Relaxed structures from a DFT study of these cases:
- MoCl5 adsorbed on a full inhibitor layer of trimethoxy(propyl)silane (bound by Si(nPr)(OMe)3 → SiC5H13O2* + CH2O* + ½ H2; 2.0 per nm²) on bare Mo(110)
- the reaction MoCl5 → MoCl4* + Cl* at a full inhibitor layer of trimethoxy(propyl)silane (bound by Si(nPr)(OMe)3 → SiC5H13O2* + CH2O* + ½ H2; 2.0 per nm²) on bare Mo(110)
- MoCl5 adsorbed on a full inhibitor layer of trimethoxy(propyl)silane (bound by Si(nPr)(OMe)3 → SiC5H13O2* + CH2O* + ½ H2; 2.0 per nm²), less one molecule per cell, on bare Mo(110)
- the reaction MoCl5 → MoCl4* + Cl* at a full inhibitor layer of trimethoxy(propyl)silane (bound by Si(nPr)(OMe)3 → SiC5H13O2* + CH2O* + ½ H2; 2.0 per nm²), less one molecule per cell, on bare Mo(110)

They can include metastable forms and reference structures, such as a clean host or a free molecule. Learned potentials proposed many of the starting structures, and made any amorphous part.

A slab (C18Cl5H45Mo89O9Si3, net moment 2 μB), relaxed in r2SCAN+rVV10 with the first 44 atoms held:
169
Lattice="12.9631 0 0 -6.1003 11.8623 0 0 0 27.5" pbc="T T F"
Mo 6.482 0 6
Mo 9.15 0.539 6
Mo 11.819 1.078 6
Mo 1.525 1.618 6
Mo 4.194 2.157 6
Mo 6.863 2.696 6
Mo 9.532 3.235 6
Mo -0.762 3.774 6
Mo 1.906 4.314 6
Mo 4.575 4.853 6
Mo 7.244 5.392 6
Mo -3.05 5.931 6
Mo -0.381 6.47 6
Mo 2.288 7.01 6
Mo 4.957 7.549 6
Mo 7.625 8.088 6
Mo -2.669 8.627 6
Mo 0 9.166 6
Mo 2.669 9.706 6
Mo 5.338 10.245 6
Mo -4.957 10.784 6
Mo -2.288 11.323 6
Mo 0 0 8.223
Mo 2.669 0.539 8.223
Mo 5.338 1.078 8.223
Mo 8.007 1.618 8.223
Mo 10.676 2.157 8.223
Mo 0.381 2.696 8.223
Mo 3.05 3.235 8.223
Mo 5.719 3.774 8.223
Mo 8.388 4.314 8.223
Mo -1.906 4.853 8.223
Mo 0.763 5.392 8.223
Mo 3.431 5.931 8.223
Mo 6.1 6.47 8.223
Mo 8.769 7.01 8.223
Mo -1.525 7.549 8.223
Mo 1.144 8.088 8.223
Mo 3.813 8.627 8.223
Mo 6.482 9.166 8.223
Mo -3.813 9.706 8.223
Mo -1.144 10.245 8.223
Mo 1.525 10.784 8.223
Mo 4.194 11.323 8.223
Mo 4.193 2.177 10.419
Mo 7.218 5.404 10.436
Mo -0.381 6.481 10.398
Mo 2.668 9.704 10.422
Mo -4.989 10.783 10.447
Mo -2.305 11.311 10.438
Mo 0.401 11.86 10.438
Mo 9.154 0.542 10.501
Mo 11.818 1.069 10.469
Mo 1.522 1.616 10.454
Mo 6.879 2.703 10.476
Mo 9.538 3.215 10.477
Mo -0.762 3.755 10.466
Mo 1.914 4.32 10.46
Mo 4.575 4.855 10.478
Mo 9.906 5.935 10.47
Mo 2.3 7.006 10.453
Mo 4.971 7.555 10.458
Mo 7.639 8.102 10.476
Mo -2.664 8.625 10.46
Mo 0.012 9.183 10.462
Mo 5.328 10.246 10.463
Mo 5.261 1.101 12.46
Mo 0.019 0.012 12.558
Mo 2.669 0.554 12.608
Mo 0.443 2.714 12.635
Mo 3.052 3.215 12.61
Mo 8.41 4.318 12.609
Mo -1.856 4.879 12.626
Mo 0.718 5.424 12.552
Mo 6.12 6.445 12.554
Mo -1.499 7.575 12.611
Mo 1.118 8.094 12.594
Mo 3.848 8.631 12.578
Mo -3.814 9.774 12.587
Mo 4.214 11.313 12.633
Mo 10.667 2.146 12.696
Mo 5.787 3.815 12.733
Mo 3.464 5.932 12.677
Mo 8.792 6.968 12.675
Mo 6.503 9.15 12.736
Mo -1.188 10.191 12.695
Mo 1.507 10.786 12.657
Mo 7.986 1.606 12.761
O -2.79 7.625 14.244
C 1.515 4.173 14.305
O 2.915 4.466 14.259
C -2.546 9.033 14.34
O 0.254 10.576 14.327
C 1.176 9.541 14.448
H 0.987 5.149 14.571
H 0.677 8.541 14.619
H -3.541 9.543 14.587
Si 5.838 1.735 14.785
Si 9.618 4.009 14.838
O -1.902 4.938 14.834
O 10.359 2.434 14.869
O 5.711 3.431 14.919
O 6.354 9.015 14.893
O 7.526 1.499 14.976
Si 4.639 8.975 14.988
H 1.288 3.516 15.154
H -1.943 9.26 15.227
H 1.896 9.719 15.246
H 3.065 0.609 15.283
H -0.595 6.39 15.479
H 4.517 6.627 15.525
H 9.047 0.289 15.633
H 11.49 0.946 15.714
H 2.149 7.361 15.707
H -0.757 2.575 15.819
H 8.072 8.358 15.828
O 4.246 10.367 15.813
C 11.277 2.002 15.886
C -1.246 5.628 15.911
H 7.561 5.907 15.937
C 8.128 0.717 16.021
H 3.147 2.211 15.989
H 5.74 5.153 16.03
C 7.285 9.093 15.983
H 7.714 10.097 16.024
C 5.364 4.14 16.114
C 4.253 7.51 16.121
C 3.419 1.163 16.172
H 4.283 4.158 16.229
C 4.941 1.008 16.261
H -0.912 11.808 16.323
H 1.355 11.777 16.327
C 8.874 4.301 16.536
H -0.654 4.921 16.497
H -1.975 6.117 16.553
H 9.08 6.46 16.577
C 2.801 7.39 16.589
H 8.093 3.552 16.701
C 8.3 5.709 16.724
H 8.34 1.362 16.877
H 10.827 2.142 16.871
H 2.634 5.242 16.855
H 6.776 8.878 16.922
H 5.827 3.655 16.973
H 4.928 7.503 16.989
H 5.31 1.463 17.19
H 2.511 8.277 17.159
Cl -0.093 9.441 17.242
C 4.175 10.493 17.236
H 1.615 0.734 17.303
H 9.646 4.122 17.298
C 2.7 0.641 17.408
C 2.524 6.158 17.442
H 4.717 11.391 17.541
H 3.132 10.577 17.554
H -3.167 11.451 17.586
H 4.614 9.635 17.747
H 1.51 6.187 17.849
Cl -3.141 8.684 17.983
C 7.698 5.908 18.108
H 7.29 6.913 18.224
H 2.997 1.203 18.297
H 6.902 5.187 18.311
H 3.206 6.104 18.294
H 8.465 5.79 18.875
Mo -1.007 8.555 19.142
Cl -1.297 6.307 19.355
Cl 1.149 8.451 20.085
Cl -1.793 9.949 20.721

A slab (C18Cl5H45Mo89O9Si3, net moment 2 μB), relaxed in r2SCAN+rVV10 with the first 44 atoms held:
169
Lattice="12.9631 0 0 -6.1003 11.8623 0 0 0 27.5" pbc="T T F"
Mo 6.482 0 6
Mo 9.15 0.539 6
Mo 11.819 1.078 6
Mo 1.525 1.618 6
Mo 4.194 2.157 6
Mo 6.863 2.696 6
Mo 9.532 3.235 6
Mo -0.762 3.774 6
Mo 1.906 4.314 6
Mo 4.575 4.853 6
Mo 7.244 5.392 6
Mo -3.05 5.931 6
Mo -0.381 6.47 6
Mo 2.288 7.01 6
Mo 4.957 7.549 6
Mo 7.625 8.088 6
Mo -2.669 8.627 6
Mo 0 9.166 6
Mo 2.669 9.706 6
Mo 5.338 10.245 6
Mo -4.957 10.784 6
Mo -2.288 11.323 6
Mo 0 0 8.223
Mo 2.669 0.539 8.223
Mo 5.338 1.078 8.223
Mo 8.007 1.618 8.223
Mo 10.676 2.157 8.223
Mo 0.381 2.696 8.223
Mo 3.05 3.235 8.223
Mo 5.719 3.774 8.223
Mo 8.388 4.314 8.223
Mo -1.906 4.853 8.223
Mo 0.763 5.392 8.223
Mo 3.431 5.931 8.223
Mo 6.1 6.47 8.223
Mo 8.769 7.01 8.223
Mo -1.525 7.549 8.223
Mo 1.144 8.088 8.223
Mo 3.813 8.627 8.223
Mo 6.482 9.166 8.223
Mo -3.813 9.706 8.223
Mo -1.144 10.245 8.223
Mo 1.525 10.784 8.223
Mo 4.194 11.323 8.223
Mo 4.193 2.176 10.416
Mo 7.216 5.407 10.43
Mo -0.381 6.479 10.397
Mo 2.673 9.703 10.43
Mo -4.988 10.782 10.446
Mo -2.304 11.313 10.431
Mo 0.405 11.858 10.435
Mo 9.154 0.543 10.5
Mo 11.818 1.068 10.468
Mo 1.521 1.615 10.452
Mo 6.877 2.701 10.471
Mo 9.536 3.215 10.476
Mo -0.764 3.754 10.465
Mo 1.912 4.319 10.458
Mo 4.574 4.856 10.476
Mo 9.906 5.936 10.468
Mo 2.304 7.008 10.459
Mo 4.969 7.556 10.464
Mo 7.639 8.1 10.474
Mo -2.662 8.624 10.459
Mo 0.015 9.182 10.463
Mo 5.325 10.244 10.467
Mo 5.262 1.094 12.454
Mo 0.71 5.424 12.55
Mo 0.021 0.022 12.554
Mo 2.671 0.553 12.606
Mo 0.437 2.717 12.636
Mo 3.047 3.208 12.598
Mo 8.398 4.319 12.595
Mo -1.86 4.886 12.626
Mo 6.118 6.45 12.557
Mo -1.496 7.57 12.611
Mo 1.126 8.089 12.591
Mo 3.875 8.624 12.617
Mo -3.801 9.776 12.574
Mo 4.207 11.325 12.633
Mo 10.661 2.154 12.692
Mo 5.779 3.818 12.728
Mo 3.465 5.933 12.675
Mo 8.788 6.969 12.673
Mo 6.498 9.152 12.738
Mo -1.174 10.187 12.692
Mo 1.51 10.787 12.658
Mo 7.97 1.607 12.763
O 2.884 4.462 14.235
O -2.795 7.633 14.236
C 1.485 4.171 14.305
C -2.521 9.035 14.329
O 0.271 10.545 14.334
C 1.207 9.519 14.445
H 0.963 5.146 14.583
H 0.731 8.508 14.63
H -3.504 9.568 14.57
Si 5.797 1.737 14.781
Si 9.588 3.998 14.821
O -1.942 4.942 14.838
O 10.358 2.436 14.865
O 5.647 3.438 14.902
O 6.444 9.293 14.891
O 7.488 1.528 14.971
Si 4.733 9.095 15.001
H 1.271 3.512 15.157
H -1.922 9.25 15.221
H 1.938 9.714 15.228
H 3.142 0.322 15.264
H -0.631 6.38 15.507
H 9.065 0.431 15.646
H 2.815 6.689 15.631
H 11.559 1.013 15.722
H 4.885 5.157 15.696
H 8.071 8.3 15.7
O 4.224 10.52 15.718
H 3.015 1.979 15.809
H -0.749 2.67 15.773
C 11.31 2.064 15.872
C -1.329 5.654 15.928
H 7.333 5.733 15.928
C 7.411 9.13 15.942
C 8.1 0.755 16.014
C 5.109 4.149 16.024
H -4.977 10.052 16.035
C 3.389 0.991 16.108
H 5.244 6.968 16.09
C 4.913 1.014 16.269
C 4.542 7.774 16.334
H 1.392 11.745 16.253
H 4.187 3.679 16.364
H 8.861 6.433 16.398
H -0.832 11.853 16.422
C 8.807 4.272 16.505
H -2.077 6.191 16.509
C 3.125 7.232 16.534
H -0.793 4.951 16.569
H 2.421 8.065 16.637
H 8.068 3.483 16.68
C 8.148 5.645 16.657
H 5.844 4.165 16.829
H 8.212 1.376 16.907
H 10.874 2.212 16.863
H 6.908 8.924 16.885
C 4.29 10.72 17.136
H 1.578 0.502 17.201
H 5.191 1.576 17.172
H 9.581 4.155 17.276
H 4.897 8.186 17.287
Cl 0.068 9.432 17.319
C 2.661 0.516 17.358
H 4.021 11.752 17.353
H 5.299 10.547 17.52
H -3.126 11.369 17.637
H 3.683 5.508 17.742
H 3.586 10.066 17.656
C 2.985 6.347 17.766
Cl -3.008 8.548 17.825
H 1.972 5.947 17.858
C 7.651 5.892 18.075
H 2.866 1.176 18.204
H 7.131 6.848 18.158
H 6.966 5.105 18.406
H 3.181 6.918 18.675
H 8.491 5.921 18.771
Mo -0.958 8.522 19.153
Cl -1.173 6.266 19.357
Cl 1.094 8.522 20.289
Cl -1.946 9.891 20.639

A slab (C18Cl5H45Mo89O9Si3, net moment 0.9 μB), relaxed in r2SCAN+rVV10 with the first 44 atoms held:
169
Lattice="12.9631 0 0 -6.1003 11.8623 0 0 0 27.5" pbc="T T F"
Mo 6.482 0 6
Mo 9.15 0.539 6
Mo 11.819 1.078 6
Mo 1.525 1.618 6
Mo 4.194 2.157 6
Mo 6.863 2.696 6
Mo 9.532 3.235 6
Mo -0.762 3.774 6
Mo 1.906 4.314 6
Mo 4.575 4.853 6
Mo 7.244 5.392 6
Mo -3.05 5.931 6
Mo -0.381 6.47 6
Mo 2.288 7.01 6
Mo 4.957 7.549 6
Mo 7.625 8.088 6
Mo -2.669 8.627 6
Mo 0 9.166 6
Mo 2.669 9.706 6
Mo 5.338 10.245 6
Mo -4.957 10.784 6
Mo -2.288 11.323 6
Mo 0 0 8.223
Mo 2.669 0.539 8.223
Mo 5.338 1.078 8.223
Mo 8.007 1.618 8.223
Mo 10.676 2.157 8.223
Mo 0.381 2.696 8.223
Mo 3.05 3.235 8.223
Mo 5.719 3.774 8.223
Mo 8.388 4.314 8.223
Mo -1.906 4.853 8.223
Mo 0.763 5.392 8.223
Mo 3.431 5.931 8.223
Mo 6.1 6.47 8.223
Mo 8.769 7.01 8.223
Mo -1.525 7.549 8.223
Mo 1.144 8.088 8.223
Mo 3.813 8.627 8.223
Mo 6.482 9.166 8.223
Mo -3.813 9.706 8.223
Mo -1.144 10.245 8.223
Mo 1.525 10.784 8.223
Mo 4.194 11.323 8.223
Mo 1.508 1.625 10.439
Mo -0.397 6.462 10.363
Mo 2.297 6.988 10.426
Mo 0.006 9.178 10.445
Mo 2.657 9.72 10.4
Mo 5.319 10.234 10.449
Mo -4.962 10.793 10.443
Mo 9.147 0.538 10.454
Mo 11.802 1.099 10.453
Mo 4.185 2.132 10.475
Mo 6.889 2.719 10.481
Mo 9.534 3.244 10.497
Mo -0.757 3.78 10.459
Mo 1.914 4.295 10.456
Mo 4.579 4.857 10.468
Mo 7.24 5.387 10.461
Mo 9.889 5.908 10.494
Mo 4.978 7.547 10.451
Mo 7.633 8.092 10.478
Mo -2.67 8.646 10.459
Mo -2.275 11.332 10.474
Mo 0.371 11.856 10.499
Mo 0.042 0.001 12.514
Mo 0.725 5.417 12.508
Mo -1.463 7.551 12.51
Mo 1.121 8.055 12.53
Mo 8.112 1.555 12.648
Mo 10.731 2.126 12.589
Mo 3.033 3.242 12.629
Mo 5.802 3.748 12.624
Mo 3.489 5.931 12.646
Mo 6.091 6.512 12.605
Mo 3.783 8.555 12.557
Mo -3.86 9.696 12.596
Mo 4.203 11.275 12.595
Mo 2.58 0.545 12.749
Mo 5.368 1.194 12.655
Mo 0.43 2.773 12.716
Mo -1.903 4.876 12.698
Mo 8.755 7.003 12.658
Mo 6.386 9.126 12.742
Mo 1.549 10.766 12.659
Mo 8.461 4.401 12.842
Mo -1.155 10.11 12.802
O 3.008 4.547 14.249
O -3.581 8.403 14.181
C 1.607 4.356 14.281
Cl 4.215 0.015 14.45
H 1.146 5.395 14.443
C -2.187 8.641 14.377
C 1.298 9.349 14.414
O 0.378 10.381 14.378
H -1.721 7.653 14.637
H 0.807 8.336 14.561
Cl 5.957 10.977 14.603
O 6.744 3.779 14.692
O 5.988 7.879 14.742
Si 6.41 2.06 14.813
Mo 1.055 0.615 14.942
O 8.022 1.496 14.868
Cl -0.763 2.267 14.865
O -1.715 5.182 14.906
Si 4.256 8.027 14.984
H 1.334 3.782 15.164
Si 9.582 4.916 15.199
H 2.047 9.487 15.191
H 6.365 5.695 15.272
H -2.032 9.257 15.267
H -0.26 6.532 15.441
H 9.631 0.436 15.572
H 7.858 8.039 15.6
C 6.267 4.7 15.692
H 1.976 11.445 15.674
C 8.568 0.545 15.791
H 3.809 5.729 15.836
H 9.764 2.61 15.871
H 5.226 4.482 15.914
C -0.833 5.719 15.889
C 6.822 8.073 15.912
O 4.028 9.419 15.89
H 1.659 6.897 16.042
O 9.151 6.271 16.063
H -0.15 4.946 16.239
C 3.782 6.723 16.274
Cl -4.229 10.744 16.314
Cl 2.23 2.089 16.409
H 6.599 9.04 16.355
C 9.578 3.501 16.466
C 5.804 1.882 16.59
H 6.873 4.616 16.596
H 6.613 7.278 16.627
H 4.896 2.483 16.704
H -1.403 6.112 16.729
H 0.045 11.582 16.744
H 8.434 0.912 16.809
H 8.56 3.373 16.853
C 2.384 6.928 16.861
H 4.513 0.232 17.085
H 4.52 6.729 17.088
C 5.559 0.504 17.23
H 6.586 2.403 17.163
H -1.378 3.605 17.279
H 2.285 7.924 17.305
C 4.22 9.697 17.261
H 5.04 10.415 17.379
H 2.085 4.863 17.461
C 9.044 6.467 17.455
C 10.563 3.492 17.644
H 8.632 7.463 17.631
H 3.308 10.146 17.671
H 10.749 1.337 17.794
H 4.458 8.804 17.847
H 8.387 5.725 17.926
C 2.031 5.865 17.895
H -2.948 6.419 17.955
H 10.38 4.328 18.322
H 1.026 6.009 18.3
C 10.489 2.186 18.431
C 5.863 0.524 18.723
H 2.732 5.896 18.734
H 9.482 2.016 18.823
H 6.917 0.753 18.912
H 5.264 1.286 19.229
H -0.459 11.423 19.187
H 11.182 2.191 19.275

A slab (C12Cl5H30Mo89O6Si2, net moment 0.7 μB), relaxed in r2SCAN+rVV10 with the first 44 atoms held:
144
Lattice="12.9631 0 0 -6.1003 11.8623 0 0 0 27.5" pbc="T T F"
Mo 6.482 0 6
Mo 9.15 0.539 6
Mo 11.819 1.078 6
Mo 1.525 1.618 6
Mo 4.194 2.157 6
Mo 6.863 2.696 6
Mo 9.532 3.235 6
Mo -0.762 3.774 6
Mo 1.906 4.314 6
Mo 4.575 4.853 6
Mo 7.244 5.392 6
Mo -3.05 5.931 6
Mo -0.381 6.47 6
Mo 2.288 7.01 6
Mo 4.957 7.549 6
Mo 7.625 8.088 6
Mo -2.669 8.627 6
Mo 0 9.166 6
Mo 2.669 9.706 6
Mo 5.338 10.245 6
Mo -4.957 10.784 6
Mo -2.288 11.323 6
Mo 0 0 8.223
Mo 2.669 0.539 8.223
Mo 5.338 1.078 8.223
Mo 8.007 1.618 8.223
Mo 10.676 2.157 8.223
Mo 0.381 2.696 8.223
Mo 3.05 3.235 8.223
Mo 5.719 3.774 8.223
Mo 8.388 4.314 8.223
Mo -1.906 4.853 8.223
Mo 0.763 5.392 8.223
Mo 3.431 5.931 8.223
Mo 6.1 6.47 8.223
Mo 8.769 7.01 8.223
Mo -1.525 7.549 8.223
Mo 1.144 8.088 8.223
Mo 3.813 8.627 8.223
Mo 6.482 9.166 8.223
Mo -3.813 9.706 8.223
Mo -1.144 10.245 8.223
Mo 1.525 10.784 8.223
Mo 4.194 11.323 8.223
Mo 1.516 1.624 10.441
Mo 4.2 2.168 10.396
Mo 1.912 4.326 10.45
Mo 7.215 5.389 10.441
Mo -0.408 6.485 10.431
Mo -0.004 9.164 10.445
Mo -4.949 10.8 10.442
Mo -2.312 11.322 10.421
Mo 0.419 11.836 10.449
Mo 9.153 0.556 10.474
Mo 11.822 1.075 10.453
Mo 6.873 2.698 10.458
Mo 9.536 3.221 10.491
Mo -0.771 3.765 10.468
Mo 4.596 4.856 10.491
Mo 9.911 5.929 10.472
Mo 2.327 7.003 10.461
Mo 4.948 7.55 10.499
Mo 7.644 8.077 10.453
Mo -2.667 8.628 10.457
Mo 2.66 9.693 10.471
Mo 5.309 10.249 10.459
Mo 5.288 1.112 12.47
Mo 0.083 0.04 12.595
Mo 2.701 0.575 12.599
Mo 0.401 2.719 12.624
Mo 3.058 3.203 12.561
Mo 8.427 4.217 12.604
Mo 0.71 5.411 12.553
Mo 8.79 7.057 12.596
Mo -1.513 7.622 12.639
Mo 1.098 8.024 12.553
Mo 6.516 9.198 12.553
Mo -3.766 9.779 12.623
Mo -1.198 10.27 12.641
Mo 1.484 10.801 12.588
Mo 4.203 11.31 12.588
Mo 7.977 1.571 12.745
Mo 10.702 2.115 12.665
Mo 5.77 3.782 12.721
Mo -1.9 4.923 12.671
Mo 6.111 6.434 12.681
Mo 3.416 5.88 12.755
Mo 3.825 8.589 12.758
C 1.354 4.098 14.307
O 2.766 4.321 14.258
C -0.119 8.819 14.343
O 0.129 10.223 14.256
H 0.863 8.309 14.61
Cl 7.506 10.192 14.643
H 0.871 5.061 14.659
Si 5.836 1.775 14.785
Si 9.654 3.803 14.833
Cl 7.442 6.704 14.807
Mo 5.633 8.378 14.779
O 10.513 2.298 14.869
O -1.889 4.807 14.945
Cl 3.994 10.258 14.875
O 7.51 1.467 15.019
O 5.73 3.469 14.964
Cl 3.543 7.11 14.996
H 3.072 0.761 15.128
H 1.102 3.371 15.092
H -0.776 8.602 15.19
H -0.681 1.34 15.291
H -2.505 6.738 15.444
H -0.779 6.357 15.675
C 11.529 1.929 15.818
C -1.794 5.968 15.769
H 9.1 0.658 16.019
H 4.205 4.456 15.957
H 1.554 11.486 15.98
C 8.017 0.649 16.082
C 3.395 1.126 16.122
H 3.113 2.185 16.146
C 5.255 4.209 16.103
C 4.914 0.979 16.222
H -0.974 2.822 16.244
H 5.844 5.12 16.196
H -0.921 11.778 16.195
H 7.822 3.569 16.409
C 8.81 4.024 16.506
H 11.088 1.321 16.61
H 8.612 5.098 16.603
H -1.989 5.707 16.811
H 7.698 1.062 17.042
H 5.381 3.605 17.003
H 1.557 0.459 17.072
H -3.232 11.146 17.128
C 2.638 0.35 17.189
H 5.264 1.363 17.19
Cl 5.88 8.58 17.18
H 9.586 2.432 17.754
C 9.478 3.518 17.79
H 10.495 3.914 17.885
H 2.906 0.694 18.191
H 7.664 3.476 18.974
C 8.669 3.901 19.025
H 8.56 4.985 19.099
H 9.139 3.542 19.942

A slab (C12Cl5H30Mo89O6Si2), relaxed in r2SCAN+rVV10 with the first 44 atoms held:
144
Lattice="12.9631 0 0 -6.1003 11.8623 0 0 0 27.5" pbc="T T F"
Mo 6.482 0 6
Mo 9.15 0.539 6
Mo 11.819 1.078 6
Mo 1.525 1.618 6
Mo 4.194 2.157 6
Mo 6.863 2.696 6
Mo 9.532 3.235 6
Mo -0.762 3.774 6
Mo 1.906 4.314 6
Mo 4.575 4.853 6
Mo 7.244 5.392 6
Mo -3.05 5.931 6
Mo -0.381 6.47 6
Mo 2.288 7.01 6
Mo 4.957 7.549 6
Mo 7.625 8.088 6
Mo -2.669 8.627 6
Mo 0 9.166 6
Mo 2.669 9.706 6
Mo 5.338 10.245 6
Mo -4.957 10.784 6
Mo -2.288 11.323 6
Mo 0 0 8.223
Mo 2.669 0.539 8.223
Mo 5.338 1.078 8.223
Mo 8.007 1.618 8.223
Mo 10.676 2.157 8.223
Mo 0.381 2.696 8.223
Mo 3.05 3.235 8.223
Mo 5.719 3.774 8.223
Mo 8.388 4.314 8.223
Mo -1.906 4.853 8.223
Mo 0.763 5.392 8.223
Mo 3.431 5.931 8.223
Mo 6.1 6.47 8.223
Mo 8.769 7.01 8.223
Mo -1.525 7.549 8.223
Mo 1.144 8.088 8.223
Mo 3.813 8.627 8.223
Mo 6.482 9.166 8.223
Mo -3.813 9.706 8.223
Mo -1.144 10.245 8.223
Mo 1.525 10.784 8.223
Mo 4.194 11.323 8.223
Mo 11.813 1.087 10.441
Mo 4.201 2.153 10.424
Mo 1.908 4.308 10.447
Mo -0.401 6.472 10.41
Mo 2.286 6.99 10.442
Mo 5.32 10.275 10.439
Mo -2.278 11.326 10.448
Mo 0.417 11.852 10.436
Mo 9.147 0.566 10.469
Mo 1.528 1.611 10.459
Mo 6.867 2.707 10.468
Mo 9.529 3.231 10.496
Mo -0.766 3.761 10.474
Mo 4.564 4.846 10.47
Mo 7.208 5.405 10.461
Mo 9.91 5.922 10.453
Mo 4.94 7.558 10.483
Mo 7.642 8.09 10.465
Mo -2.657 8.622 10.452
Mo 0.011 9.18 10.47
Mo 2.695 9.689 10.451
Mo -4.98 10.786 10.464
Mo 5.303 1.092 12.531
Mo 0.712 5.429 12.545
Mo 0.078 0.056 12.606
Mo 2.705 0.601 12.646
Mo 0.405 2.745 12.617
Mo 3.048 3.196 12.611
Mo 8.456 4.236 12.64
Mo 6.023 6.382 12.614
Mo -1.556 7.586 12.589
Mo 1.135 8.061 12.577
Mo 3.761 8.534 12.597
Mo -3.733 9.726 12.584
Mo 1.54 10.8 12.639
Mo 4.266 11.326 12.582
Mo 8.016 1.58 12.727
Mo 10.717 2.119 12.672
Mo 5.765 3.74 12.719
Mo -1.911 4.945 12.673
Mo 3.47 5.891 12.682
Mo 8.714 7.068 12.659
Mo 6.45 9.196 12.687
Mo -1.059 10.276 12.702
C 1.451 4.168 14.303
O 2.854 4.46 14.255
C 1.287 9.43 14.448
O 0.448 10.545 14.382
Cl 4.713 9.777 14.548
H 0.921 5.141 14.58
H 0.713 8.476 14.641
Mo 7.942 8.804 14.562
Cl 7.397 6.451 14.732
Cl -2.147 9.055 14.663
Cl -4.646 11.428 14.683
Si 5.997 1.785 14.837
O 10.489 2.327 14.865
Si 9.677 3.861 14.895
O -1.84 4.814 14.934
O 7.694 1.467 14.97
O 5.919 3.497 14.971
H 1.228 3.504 15.148
H 2.055 9.539 15.216
H 9.222 0.197 15.483
H 11.9 0.968 15.471
H -0.651 6.352 15.58
H 3.224 1.372 15.773
C 11.446 1.888 15.839
C 8.302 0.579 15.922
H 5.445 5.263 15.911
C -1.578 5.857 15.874
H -2.38 6.597 15.872
H -0.744 2.649 15.975
H 4.211 4.007 16.045
C 5.28 4.198 16.054
H 1.534 11.614 16.147
H -0.701 11.819 16.249
C 5.267 1.036 16.402
C 3.791 1.308 16.71
H 8.246 3.139 16.71
C 9.028 3.903 16.685
H 8.532 1.128 16.837
H 10.947 1.693 16.79
H -1.472 5.427 16.873
Cl 7.643 9.032 16.942
H 5.725 3.877 16.998
H 7.543 5.428 17.067
H -2.866 11.114 17.128
H 3.686 2.282 17.194
H 5.894 1.296 17.267
H 9.868 3.479 17.256
H 9.159 5.998 17.317
C 8.515 5.128 17.451
C 3.183 0.234 17.603
H 2.131 0.432 17.817
H 3.717 0.173 18.555
C 8.385 4.83 18.941
H 7.712 3.985 19.114
H 9.352 4.573 19.381
H 7.989 5.693 19.479
